Relaxed surfaces of InScO6Sr4Se2Cu2 (P21/m)

Miller indices refer to the conventional cell with roughly a = 5.8 Å, b = 5.8 Å, c = 15.8 Å, beta = 90.1°. A slab's termination, or an adsorbate's site, needn't be the most stable one. Unless it was free, the lattice is the bulk crystal's, which may come from another functional.

A (001) slab (4 Cu, 2 In, 12 O, 2 Sc, 4 Se and 8 Sr atoms), relaxed in r2SCAN:
32
Lattice="5.7892 0 0 0 5.8217 0 0 0 31.142" pbc="T T F"
Cu 2.898 1.451 8.338
Cu 2.9 4.374 8.355
Se 4.538 2.906 8.844
Se 1.271 0.006 8.928
Sr 4.356 0.007 10.672
Sr 1.427 2.906 10.667
O 5.764 4.342 12.1
O 5.769 1.484 12.219
O 2.918 4.344 12.202
O 2.917 1.481 12.309
In 1.448 5.819 12.501
Sc 4.344 2.923 12.563
Sr 1.373 3.02 14.239
Sr 4.438 5.744 14.236
O 4.5 3.097 14.522
O 1.246 5.599 14.581
O 4.141 0.233 16.561
O 1.605 2.736 16.62
Sr 1.543 0.089 16.906
Sr 4.268 2.813 16.903
In 4.343 0.013 18.641
Sc 1.449 2.91 18.579
O 0.022 4.352 18.833
O 0.024 1.488 18.94
O 2.874 4.349 18.923
O 2.87 1.491 19.042
Sr 1.462 0.004 20.471
Sr 4.322 2.926 20.475
Se 4.165 0.005 22.214
Se 1.643 2.926 22.298
Cu 0.005 1.459 22.787
Cu 0.003 4.381 22.804

A (001) slab (8 Cu, 4 In, 24 O, 4 Sc, 8 Se and 16 Sr atoms), relaxed in r2SCAN:
64
Lattice="5.8217 0 0 0 11.5784 0 0 0 29.1553" pbc="T T F"
O 0.335 7.839 7.554
O 2.64 3.815 7.678
O 0.228 1.376 7.815
Sr 2.733 7.689 7.949
O 2.754 10.214 7.898
Sr 0.176 3.871 7.977
Sr 2.793 1.343 8.119
Sr 0.13 10.252 8.101
Sc 2.919 4.314 9.531
In 5.821 7.25 9.517
O 4.358 5.764 9.749
In 0.01 1.417 9.921
O 1.474 5.76 9.857
Sc 2.924 10.155 9.862
O 4.361 2.92 10.023
O 4.345 8.683 10.026
O 1.49 8.688 10.138
O 1.486 2.925 10.16
O 1.493 11.552 10.244
O 4.356 11.553 10.165
Sr 0.009 4.408 11.513
Sr 2.921 7.175 11.502
Sr 2.924 1.499 11.699
Sr 0.014 10.054 11.686
Se 0.004 1.476 13.135
Se 2.934 4.383 13.067
Se 0.004 7.192 13.08
Se 2.933 10.087 13.116
Cu 1.476 2.971 14.545
Cu 1.484 5.795 14.545
Cu 1.485 8.606 14.542
Cu 4.374 2.97 14.558
Cu 4.364 5.795 14.556
Cu 4.365 8.608 14.554
Cu 1.48 11.561 14.55
Cu 4.369 11.558 14.559
Se 2.916 1.463 15.974
Se 0.024 4.363 16.025
Se 2.915 7.218 16.043
Se 0.024 10.103 15.976
Sr 0.014 1.44 17.475
Sr 2.925 4.347 17.498
Sr 0.016 7.239 17.513
Sr 2.928 10.129 17.482
O 4.373 0.026 18.974
O 4.35 2.876 18.97
O 4.374 5.818 19.016
O 4.353 8.675 18.985
O 1.489 0.008 19.091
O 1.501 2.867 19.091
O 1.501 8.659 19.111
O 1.493 5.795 19.164
Sc 2.924 1.423 19.386
In 0.021 4.307 19.379
Sc 2.928 7.225 19.424
In 0.025 10.108 19.388
Sr 5.655 1.253 21.073
Sr 3.104 4.15 21.056
Sr 5.656 6.989 21.094
Sr 3.123 9.973 21.071
O 3.184 1.583 21.313
O 3.211 7.403 21.344
O 5.516 4.495 21.439
O 5.524 10.361 21.436

A (110) slab (12 Cu, 6 In, 36 O, 6 Sc, 12 Se and 24 Sr atoms), relaxed in r2SCAN with the first 32 atoms held:
96
Lattice="8.2102 0 0 0.0077 15.7308 0 0 0 25.9571" pbc="T T F"
O 5.231 6.808 11.805
Se 0.982 1.443 11.945
Sc 5.09 4.843 11.944
Sr 1.042 9.206 11.89
O 3.032 11.301 11.919
Sr 5.088 12.783 11.95
Cu 3.046 15.721 11.943
Cu 7.123 0.001 11.963
Se 5.073 1.455 11.959
O 7.101 4.421 11.952
O 3.061 4.554 11.95
In 0.973 4.795 11.957
Sr 5.009 9.194 12.027
O 7.135 11.168 11.984
Sr 0.98 12.786 11.954
O 0.8 6.873 12.129
O 3.198 8.848 13.828
Sr 7.199 6.526 13.93
Cu 0.952 0 14.014
Sr 3.019 2.935 14.003
Sr 7.12 2.938 14.007
O 0.966 4.42 14.038
O 5.073 4.553 13.973
In 3.025 10.926 14
Sc 7.118 10.878 14.013
O 0.937 11.167 14.007
O 5.107 11.3 14.005
Se 3.016 14.278 14.012
Se 7.135 14.266 13.998
Cu 5.085 15.72 13.994
Sr 2.956 6.515 14.067
O 6.977 8.913 14.152
Se 1.024 1.105 7.673
Se 5.131 1.147 7.702
O 7.128 11.341 7.725
O 3.036 4.652 7.825
O 7.166 4.667 7.828
O 3.045 11.328 7.811
Sc 0.995 5.011 7.946
In 5.104 4.954 7.865
Sr 0.999 12.805 7.913
Sr 5.078 12.809 7.918
Sr 0.981 9.205 8.219
Sr 5.157 9.258 8.197
Cu 3.091 0.144 8.324
Cu 7.188 0.151 8.333
O 5.079 6.975 8.348
O 1.033 6.883 8.385
Sr 3.062 2.954 9.755
Sr 7.126 2.959 9.773
O 0.994 4.403 9.836
O 7.217 8.969 9.757
Cu 5.125 0.137 9.935
Cu 1.044 0.154 9.918
O 5.083 4.388 9.92
Sr 3.128 6.549 9.864
Sr 7.095 6.569 9.925
O 2.986 9.015 9.916
Sc 3.04 11.016 9.878
In 7.147 11.076 9.874
O 5.056 11.231 9.873
O 1.024 11.27 9.868
Se 3.038 14.122 9.965
Se 7.135 14.12 9.973
Se 0.96 1.599 15.992
Se 5.074 1.601 15.984
O 1.012 6.706 16.041
Sr 5.113 9.152 16.032
O 7.125 11.333 16.037
Cu 2.954 15.567 16.039
Cu 7.083 15.584 16.022
O 2.974 4.45 16.089
O 7.153 4.49 16.084
In 5.062 4.645 16.083
Sc 0.958 4.705 16.079
Sr 0.87 9.172 16.093
O 3.004 11.318 16.121
O 4.992 6.751 16.201
Sr 0.936 12.767 16.203
Sr 5.082 12.762 16.185
O 7.129 8.746 17.609
O 2.965 8.838 17.572
Cu 0.908 15.577 17.633
Cu 5.021 15.57 17.625
Sr 3.017 6.516 17.738
Sr 7.051 6.463 17.76
Sr 2.999 2.915 18.044
Sr 7.13 2.911 18.039
Sc 3.003 10.709 18.011
O 0.953 4.392 18.146
In 7.104 10.767 18.092
O 0.962 11.069 18.132
O 5.042 11.054 18.129
O 5.08 4.379 18.232
Se 2.974 14.615 18.284
Se 7.077 14.573 18.256
